Relaxed structures from a DFT study of interstitial H near the interface of amorphous Al2O3 on amorphous In3GaZn2O8

They can include metastable forms and reference structures, such as a clean host or a free molecule. Learned potentials proposed many of the starting structures, and made any amorphous part.

A periodic cell (Al104Ga20HIn60O316Zn40, charge -1), relaxed in HSE06:
541
Lattice="11 11 0 -11 11 0 0 0 26.1985" pbc="T T T"
O -3.469 9.472 0.232
O 7.54 9.466 0.235
O 0.325 10.062 0.194
O 0.329 21.053 0.205
In -2.77 3.526 0.393
In -2.763 14.534 0.402
O -5.479 7.183 0.603
O 5.524 7.185 0.606
In 2.57 14.756 0.644
In 2.578 3.744 0.673
Zn -4.051 11.233 0.828
Zn 6.938 11.231 0.795
Zn -7.393 11.337 0.789
Zn 3.589 11.343 0.758
O -1.768 5.17 1.016
Ga -5.274 5.297 1.036
O -1.773 16.178 1.04
In 3.455 7.463 1.088
O 1.302 7.706 1.125
In -1.624 9.097 1.065
O -5.01 14.199 1.143
O 5.976 14.191 1.124
Ga -5.264 16.305 1.056
In 3.459 18.471 1.106
O 1.306 18.706 1.141
In -1.619 20.09 1.079
O 3.863 5.224 1.417
In 0.091 6.001 1.417
O 3.854 16.227 1.403
In 0.093 17.006 1.429
Zn 0.052 2.388 1.622
Zn 0.051 13.427 1.612
O -1.823 2.254 1.689
O 3.256 9.676 1.729
O -1.82 13.273 1.718
O -7.738 9.667 1.76
Zn 1.322 9.711 1.944
O -7.707 13.03 1.933
O 3.28 13.045 1.892
Zn -9.678 9.722 1.963
O 1.042 3.953 2.276
O 1.04 14.987 2.274
O -1.565 7.489 2.375
O -5.152 11.149 2.432
O 5.858 11.125 2.407
O -1.534 18.493 2.403
O -2.17 10.52 2.542
O 8.86 10.501 2.569
O -10.144 11.777 2.59
O 0.859 11.8 2.559
O -4.489 5.662 2.737
Zn -2.551 5.724 2.719
Zn -2.544 16.742 2.747
In -5.645 13.146 2.788
In 5.341 13.118 2.761
O -4.483 16.685 2.763
O 3.895 7.272 3.142
O -7.095 7.256 3.162
Zn 4.119 5.189 3.43
Zn 4.104 16.159 3.409
Zn -2.128 2.707 3.522
Ga -0.695 11.096 3.469
Ga 10.311 11.064 3.541
Ga -8.665 12.537 3.494
Ga 2.34 12.551 3.464
O 0.542 6.488 3.586
In -6.772 9.438 3.611
O 0.211 9.441 3.597
In 4.248 9.453 3.562
Zn -2.137 13.72 3.553
O 0.562 17.497 3.62
O 0.252 20.428 3.653
O 7.152 12.97 3.918
O -1.573 4.493 4.008
O -3.849 12.973 3.969
O -1.572 15.501 4.042
Ga -0.837 7.721 4.081
In 7.251 10.709 4.148
Ga -0.803 18.733 4.119
O -4.887 8.931 4.185
O 6.117 8.946 4.195
In -3.774 10.71 4.159
O 3.565 11.387 4.243
O -6.258 14.531 4.181
O 4.719 14.498 4.159
In 0.641 4.419 4.317
Zn 2.284 7.098 4.27
O -7.502 11.335 4.309
In 0.634 15.432 4.326
Zn 2.305 18.093 4.313
O -0.97 1.494 4.607
In -4.617 6.897 4.569
In 6.406 6.918 4.614
O -0.965 12.474 4.601
O 2.647 5.271 4.833
O 2.656 16.258 4.831
O 1.769 2.58 4.901
O 1.762 13.576 4.881
O -2.509 7.129 4.959
O -2.475 18.145 4.986
O 2.871 8.73 5.168
O -8.083 8.687 5.252
Zn 1.099 9.48 5.379
Zn 1.162 20.48 5.427
O 8.853 10.18 5.541
O -2.211 10.174 5.571
In -4.702 13.909 5.639
In 6.315 13.888 5.598
O -4.174 4.997 5.669
O -4.162 16.026 5.729
O -0.237 8.093 5.847
O -0.185 19.09 5.908
In -2.067 4.973 6.041
O -4.684 11.486 5.99
O 6.382 11.531 5.987
Zn 4.349 11.554 6.008
Zn -6.696 11.529 6.067
In -2.054 15.978 6.084
In 3.112 14.895 6.229
In 3.116 3.934 6.269
O 0.077 4.866 6.276
O -5.861 6.94 6.271
O 5.114 6.982 6.272
O 0.101 15.856 6.305
Zn 1.172 1.592 6.548
In -1.838 12.039 6.471
In 9.145 12.049 6.479
Zn 1.163 12.584 6.524
O -6.496 13.408 6.61
O 4.529 13.428 6.608
O -2.886 2.961 6.74
O -2.873 13.938 6.729
In -2.182 8.397 6.793
In -2.146 19.41 6.816
O -9.88 10.649 6.91
O 1.091 10.653 6.853
Zn 0.313 6.586 7.055
In -7.129 8.255 7.147
In 3.795 8.334 7.052
Zn 0.345 17.576 7.1
Zn -5.156 5.47 7.314
Zn -5.165 16.527 7.359
O -0.409 2.036 7.493
O 4.287 10.363 7.54
O -0.397 12.993 7.522
O -1.708 6.421 7.614
O -6.706 10.288 7.614
O 2.125 13.822 7.742
O -1.673 17.423 7.652
O 2.125 2.829 7.769
O 1.648 7.795 7.829
O 7.155 8.773 7.905
O 1.758 18.762 7.896
O -3.86 8.737 7.952
In -4.576 10.763 8
In 6.408 10.762 8.014
O 4.181 4.72 8.082
O 4.153 15.721 8.094
Ga 0.865 9.496 8.241
Ga 0.906 20.462 8.274
O -2.644 11.546 8.376
O 8.355 11.552 8.387
In 4.01 13.544 8.701
In -6.965 13.604 8.721
O -0.888 9.179 8.827
In -3.184 13.738 8.848
In 7.794 13.758 8.841
O -4.186 4.816 8.914
O -5.042 12.7 8.925
O 5.955 12.723 8.932
O -4.127 15.721 8.928
O -0.837 20.132 8.874
In 0.372 2.997 9.113
O 4.057 8.158 9.118
In 0.38 14.018 9.1
Zn -2.375 5.588 9.242
O -6.64 8.027 9.236
Zn -2.365 16.58 9.281
O -1.563 3.837 9.701
In 6.329 7.992 9.69
O -1.523 14.827 9.712
Zn 2.262 7.486 9.768
In -4.445 8.133 9.861
O -9.153 9.668 9.854
O 1.714 9.74 9.855
In -7.03 10.121 9.863
In 3.87 10.142 9.862
Zn 2.268 18.517 9.851
O -7.689 12.099 10
O 3.226 12.117 9.999
In 5.028 5.31 10.112
O 5.982 10.102 10.113
In 4.809 16.212 10.057
O -4.918 10.152 10.179
In -1.737 11.048 10.16
In 9.281 11.033 10.163
O -0.127 1.292 10.339
O 1.802 3.752 10.401
O -2.498 7.186 10.409
Ga -0.85 8.056 10.357
O -0.199 12.374 10.418
O 1.807 14.773 10.391
Ga -0.9 19.001 10.417
O -2.483 18.06 10.538
O 0.535 6.919 10.627
Zn -9.453 11.467 10.668
Zn 1.46 11.484 10.706
O -6.352 14.317 10.709
O 4.617 14.265 10.724
O 0.543 17.925 10.691
Zn -5.031 12.701 10.93
O -3.02 12.656 10.885
Zn 5.972 12.673 10.928
O 7.987 12.655 10.874
O 3.245 6.325 11.04
O -4.995 6.514 11.137
O 3.209 17.311 11.073
O -1.175 9.506 11.543
Ga -7.988 13.814 11.547
Ga 2.97 13.799 11.555
O -1.183 20.495 11.565
In 1.45 5.327 11.84
In -1.663 13.881 11.842
In -1.76 2.948 11.857
In 1.408 16.318 11.877
O -7.272 9.537 12.024
O 3.717 9.512 12.023
Zn -3.139 6.39 12.154
O -5.126 16.74 12.176
In -6.52 7.486 12.294
O 2.101 12.346 12.335
O -8.875 12.352 12.311
Zn -3.095 17.314 12.265
O -0.154 4.011 12.418
In 4.468 7.405 12.353
O -0.072 14.916 12.499
O -3.041 4.522 12.614
O -4.779 8.545 12.741
O 6.223 8.456 12.661
Zn 5.549 10.267 12.678
O -5.614 12.219 12.696
O 5.39 12.167 12.673
H -5.218 15.946 12.745
Zn -5.466 10.333 12.778
O -2.824 15.439 12.768
O 2.919 4.112 12.856
O 2.904 15.118 12.852
O -0.949 1.419 13.314
Ga -1.082 8.952 13.317
Ga -1.085 19.958 13.339
O -0.947 12.388 13.376
O -2.314 7.569 13.521
Ga 0.87 1.455 13.601
O -2.292 18.559 13.594
In -8.533 9.443 13.669
In 2.475 9.449 13.665
Ga 0.874 12.46 13.654
O 0.621 8.391 13.761
O 0.623 19.393 13.789
O 0.894 5.672 14.001
O 3.362 7.523 14.042
O 0.837 16.678 14.032
O 3.413 18.528 14.015
Al -0.039 4.222 14.142
Ga -5.06 12.992 14.236
Ga 5.919 12.99 14.196
O 5.688 14.835 14.244
O -5.273 14.854 14.202
Al -0.033 15.195 14.222
Al -3.477 4.181 14.287
Zn 3.845 4.4 14.418
Al -3.394 15.13 14.393
Zn 3.865 15.439 14.383
O 7.719 13.385 14.469
In -3.87 8.52 14.606
In 7.087 8.468 14.571
O 1.369 10.949 14.588
O -9.624 10.972 14.575
O -3.281 13.356 14.613
O 0.95 2.896 14.742
O 6.355 10.411 14.657
O -4.637 10.47 14.698
O -1.583 9.906 14.847
O 0.968 13.877 14.813
O 9.438 9.941 14.853
O -1.543 4.474 15.043
Al 0.764 7.083 14.951
Al 0.748 18.089 14.985
In 9.166 12.072 15.21
In -1.803 12.039 15.274
O -1.483 15.421 15.267
O -3.72 5.665 15.363
O -3.686 16.623 15.432
O -7.936 9.373 15.743
O 3.075 9.364 15.754
O 4.051 5.742 15.914
Al -2.027 5.95 15.947
O -0.786 7.231 15.865
Al -7.354 7.623 15.857
Al 3.626 7.611 15.866
O 5.626 7.642 15.947
O 5.27 12.538 15.927
O 4.065 16.755 15.904
O -0.772 18.252 15.925
O -5.372 7.669 15.954
O -5.75 12.56 15.957
Al -2.024 16.994 16.053
O 1.916 6.856 16.239
O 1.942 17.865 16.228
O 3.023 3.511 16.288
Al -1.227 8.931 16.318
Al -9.172 10.528 16.277
Al 1.837 10.509 16.279
Al 6.166 11.025 16.274
Al -4.832 11.059 16.322
O 3.042 14.514 16.312
Al -1.236 19.962 16.324
Al -5.224 5.841 16.4
Al 5.764 5.829 16.413
Al 1.219 2.636 16.497
O -2.917 8.445 16.633
O 8.083 8.421 16.622
Al 1.26 13.632 16.576
O -0.607 2.062 16.685
Al 2.38 5.177 16.715
Al 2.409 16.182 16.712
O -3.152 11.377 16.83
O 7.84 11.382 16.789
O -0.576 13.038 16.754
O 0.293 9.707 16.942
O -8.953 12.145 16.904
O 2.095 12.12 16.893
O 0.291 20.73 16.948
Al -6.46 13.848 16.985
Al 4.57 13.84 16.957
O 0.661 4.302 17.058
O 0.683 15.328 17.06
O -5.273 15.164 17.247
O 5.748 15.167 17.227
Al -1.209 14.618 17.32
Al -1.22 3.575 17.393
O -5.497 9.84 17.408
O 5.509 9.823 17.388
O -2.107 5.156 17.535
Al -4.465 8.264 17.497
Al 6.54 8.254 17.492
O -2.097 16.202 17.644
O -2.949 13.906 17.804
O 8.046 13.88 17.83
O 3.852 7.735 17.872
O -7.147 7.752 17.872
O -4.382 6.4 17.971
O -4.397 17.397 17.981
Al -3.729 4.453 18.115
Al -3.739 15.46 18.133
O 2.593 10.245 18.241
O -8.41 10.269 18.233
Al -6.919 9.406 18.342
Al 4.089 9.393 18.331
Al 7.916 12.222 18.338
Al -3.083 12.257 18.352
O 2.546 5.298 18.467
O -6.81 13.033 18.48
O 4.225 13.019 18.458
O 2.559 16.311 18.465
Al 0.833 9.623 18.678
Al -8.47 12.139 18.736
Al 2.558 12.126 18.715
Al 0.832 20.635 18.681
O 1.425 2.581 18.844
O 1.448 13.58 18.774
Al 2.695 6.962 18.955
Al 2.697 17.974 18.953
Al 1.094 4.376 19.088
Al 1.092 15.387 19.062
O -0.807 3.502 19.188
O 1.314 8.002 19.166
O 6.805 8.545 19.248
O -4.539 11.643 19.169
O 6.472 11.61 19.167
O -0.78 14.516 19.151
O 1.322 19.02 19.172
O -4.197 8.548 19.252
O -0.854 9.108 19.279
O -0.854 20.112 19.277
O -1.68 11.911 19.372
O 9.326 11.897 19.366
O 0.029 5.764 19.45
O 0.777 11.221 19.544
Al -0.116 12.87 19.493
O 0.046 16.783 19.453
Al -0.12 1.866 19.554
O -10.221 11.22 19.576
Al -3.804 6.818 19.694
Al -3.805 17.817 19.705
O -3.513 4.758 19.871
Al -1.578 5.054 19.949
Al -0.352 7.451 19.908
O -3.532 15.757 19.887
Al -1.572 16.061 19.902
Al -0.351 18.459 19.911
O -2.09 6.822 20.026
Al -5.939 12.566 19.987
Al 5.079 12.558 19.972
O -2.091 17.828 20.027
O -6.487 9.389 20.138
O 4.516 9.382 20.131
Al -4.643 10.018 20.28
Al 6.364 10.009 20.282
Al -1.535 10.378 20.255
Al 9.472 10.372 20.267
O -7.669 11.905 20.426
O 3.342 11.905 20.405
O 3.41 6.8 20.558
O 3.417 17.806 20.553
O 1.812 4.339 20.921
O -5.084 6.414 20.877
O 5.908 6.417 20.884
O 1.821 15.329 20.894
O -5.116 13.861 20.987
O 5.901 13.857 20.972
O -3.048 10.233 21.054
O 7.957 10.225 21.06
O 0.434 12.924 21.243
O 0.422 1.918 21.295
Al -6.193 7.793 21.297
Al 4.804 7.795 21.293
Al -4.884 15.662 21.33
Al 6.117 15.659 21.324
Al 0.932 11.213 21.443
O -5.447 11.392 21.387
O 5.556 11.391 21.382
O 2.054 9.846 21.54
Al -7.225 10.501 21.488
Al 3.774 10.502 21.472
Al -10.061 11.206 21.477
O -1.18 4.651 21.629
O 0.127 7.446 21.622
O -8.942 9.84 21.558
O -1.191 15.661 21.603
Al 2.919 16.516 21.635
O 0.121 18.459 21.625
Al 2.919 5.522 21.658
O -0.609 10.431 21.729
O 10.392 10.427 21.746
O -4.858 8.819 21.961
O 6.141 8.819 21.959
Al 1.347 3.119 22.101
Al 1.342 14.118 22.075
O 4.332 4.595 22.228
O 4.337 15.593 22.207
Al -4.513 12.704 22.315
Al 6.493 12.701 22.307
Al 1.671 8.177 22.385
Al 1.672 19.17 22.39
Al 0.083 5.774 22.52
Al 0.073 16.775 22.497
O -7.403 8.287 22.584
O 3.595 8.295 22.577
Al -3.475 9.609 22.644
Al 7.525 9.601 22.647
O -2.856 13.319 22.695
O 8.148 13.316 22.698
O -3.845 4.871 22.835
O 1.856 6.329 22.812
O -3.848 15.873 22.84
O 1.851 17.316 22.79
Al -2.197 4.131 22.986
O -8.27 13.433 23.029
O 2.727 13.435 23.005
Al -2.197 15.136 22.968
O 0.607 4.067 23.344
O -7.041 10.936 23.294
O 3.951 10.935 23.279
O 0.594 15.058 23.32
Al -0.582 10.02 23.421
O -10.002 11.424 23.443
O 0.984 11.436 23.418
Al -0.585 21.003 23.435
O -2.057 8.925 23.455
Al -6.883 14.412 23.529
Al 4.115 14.41 23.507
O -2.06 19.915 23.465
O -4.003 11.104 23.557
O 6.997 11.1 23.552
O -1.237 5.907 23.743
O -5.442 13.397 23.699
O 5.555 13.394 23.683
O -1.232 16.902 23.737
O 0.709 8.825 23.851
Al -8.371 11.87 23.89
Al 2.616 11.872 23.863
O 0.708 19.811 23.862
O -6.037 6.449 24.08
O 4.965 6.455 24.085
Al -4.49 5.778 24.233
Al -6.902 7.915 24.214
Al 4.099 7.92 24.207
Al -4.492 16.775 24.241
Al -5.613 10.815 24.346
Al 5.38 10.815 24.328
Al -2.47 12.542 24.263
Al 8.536 12.533 24.261
Al -1.803 7.402 24.397
Al -1.798 18.391 24.405
O -1.674 3.368 24.605
O -1.196 11.338 24.555
O 9.807 11.328 24.562
O -1.684 14.378 24.6
O -3.495 7.138 24.824
O -5.663 9.111 24.808
O 5.342 9.113 24.803
O -3.492 18.131 24.831
Al 0.062 3.819 24.977
Al 0.053 14.83 24.957
O 2.773 8.054 25.34
Al 0.505 11.598 25.348
O -7.014 14.385 25.312
O 3.983 14.393 25.289
Al 0.514 0.584 25.357
O 2.774 19.046 25.351
O 2.32 11.61 25.535
O -4.427 4.643 25.586
Al 0.971 8.41 25.613
O -8.667 11.6 25.563
O 7.434 12.795 25.637
Al -5.338 13.576 25.601
Al 5.654 13.574 25.583
O -4.43 15.643 25.597
Al 0.974 19.402 25.625
O -3.558 12.8 25.651
O -0.788 7.787 25.773
Al -4.503 8.223 25.813
Al 6.5 8.223 25.811
O -5.83 11.762 25.834
O 5.16 11.762 25.815
O 0.422 13.314 25.849
O -0.786 18.777 25.785
O 0.432 2.3 25.856
O 1.004 4.914 25.985
O 0.993 15.923 25.972
